Relaxed structures: Fm-3m Co2MnSn(100) on Fm-3m NaBr(100)

1 cell of Co2MnSn(100) on 1 of NaBr(100), with [01-1] along [011]; the film is strained by −0.8% and −0.8% in the plane and +0.8% along its normal. The learned potential PET-MAD placed the film on the substrate, for up to three pairs of terminations. DFT then relaxed up to 6 Å on each side of the interface, with the rest of the substrate held and the rest of the film rigid, and the same atoms of each slab alone.

The interface (7 Br, 8 Co, 4 Mn, 7 Na and 4 Sn atoms), relaxed in r2SCAN+rVV10:
30
Lattice="4.165 0 0 0 4.165 0 0 0 44.8" pbc="T T F"
Br 2.084 2.077 6.837
Na 0.003 4.162 6.967
Na 2.091 2.085 9.828
Br 0 4.162 9.865
Na 0 0 12.798
Br 2.083 2.083 12.798
Br 0 0 15.743
Na 2.083 2.083 15.743
Na 0 0 18.688
Br 2.083 2.083 18.688
Br 0.002 0.004 21.603
Na 2.084 2.087 21.647
Na 0.006 0.01 24.482
Br 2.089 2.089 24.611
Sn 0.008 0.005 27.58
Mn 2.091 2.088 27.589
Co 2.091 0.005 29.068
Co 0.008 2.088 29.068
Mn 0.008 0.006 30.583
Sn 2.091 2.088 30.604
Co 2.091 0.006 32.091
Co 0.008 2.088 32.091
Sn 0.008 0.005 33.58
Mn 2.091 2.088 33.58
Co 2.091 0.005 35.076
Co 0.008 2.088 35.076
Mn 0.008 0.005 36.572
Sn 2.091 2.088 36.572
Co 2.091 0.005 38.068
Co 0.008 2.088 38.068

The strained slab of Fm-3m Co2MnSn(100) alone (8 Co, 4 Mn and 4 Sn atoms), relaxed in r2SCAN+rVV10:
16
Lattice="4.165 0 0 0 4.165 0 0 0 24" pbc="T T F"
Sn 0.011 0.005 6.689
Mn 2.094 2.087 6.823
Co 2.094 0.005 8.227
Co 0.011 2.087 8.227
Mn 0.011 0.005 9.746
Sn 2.093 2.087 9.774
Co 2.094 0.005 11.257
Co 0.011 2.087 11.257
Sn 0.011 0.005 12.748
Mn 2.094 2.087 12.748
Co 2.094 0.005 14.244
Co 0.011 2.087 14.244
Mn 0.011 0.005 15.741
Sn 2.094 2.087 15.741
Co 2.094 0.005 17.237
Co 0.011 2.087 17.237

The interface (7 Br, 8 Co, 4 Mn, 7 Na and 4 Sn atoms), relaxed in r2SCAN+rVV10:
30
Lattice="4.165 0 0 0 4.165 0 0 0 44.8" pbc="T T F"
Br 2.084 2.077 7.066
Na 0.003 4.162 7.195
Na 2.091 2.085 10.057
Br 0 4.162 10.094
Na 0 0 13.027
Br 2.083 2.083 13.027
Br 0 0 15.972
Na 2.083 2.083 15.972
Na 0 0 18.917
Br 2.083 2.083 18.917
Br 0.021 0.029 21.849
Na 2.102 2.109 21.838
Na 0.032 0.052 24.782
Br 2.122 2.141 24.775
Co 3.027 1.144 27.328
Co 1.116 3.058 27.329
Sn 3.171 3.201 28.912
Mn 1.039 1.069 28.971
Co 3.134 1.093 30.436
Co 1.063 3.164 30.436
Sn 1.057 1.087 31.939
Mn 3.141 3.171 31.925
Co 3.143 1.091 33.426
Co 1.06 3.173 33.426
Mn 1.06 1.091 34.922
Sn 3.143 3.173 34.922
Co 3.143 1.091 36.419
Co 1.06 3.173 36.419
Sn 1.06 1.091 37.915
Mn 3.143 3.173 37.915

The strained slab of Fm-3m Co2MnSn(100) alone (8 Co, 4 Mn and 4 Sn atoms), relaxed in r2SCAN+rVV10:
16
Lattice="4.165 0 0 0 4.165 0 0 0 24" pbc="T T F"
Co 3.181 1.139 6.656
Co 1.097 3.223 6.656
Sn 3.18 3.222 8.238
Mn 1.097 1.139 8.297
Co 3.18 1.139 9.76
Co 1.097 3.222 9.76
Mn 3.18 3.222 11.249
Sn 1.097 1.139 11.262
Co 3.18 1.139 12.748
Co 1.097 3.222 12.748
Mn 1.097 1.139 14.244
Sn 3.18 3.222 14.244
Co 3.18 1.139 15.741
Co 1.097 3.222 15.741
Sn 1.097 1.139 17.237
Mn 3.18 3.222 17.237
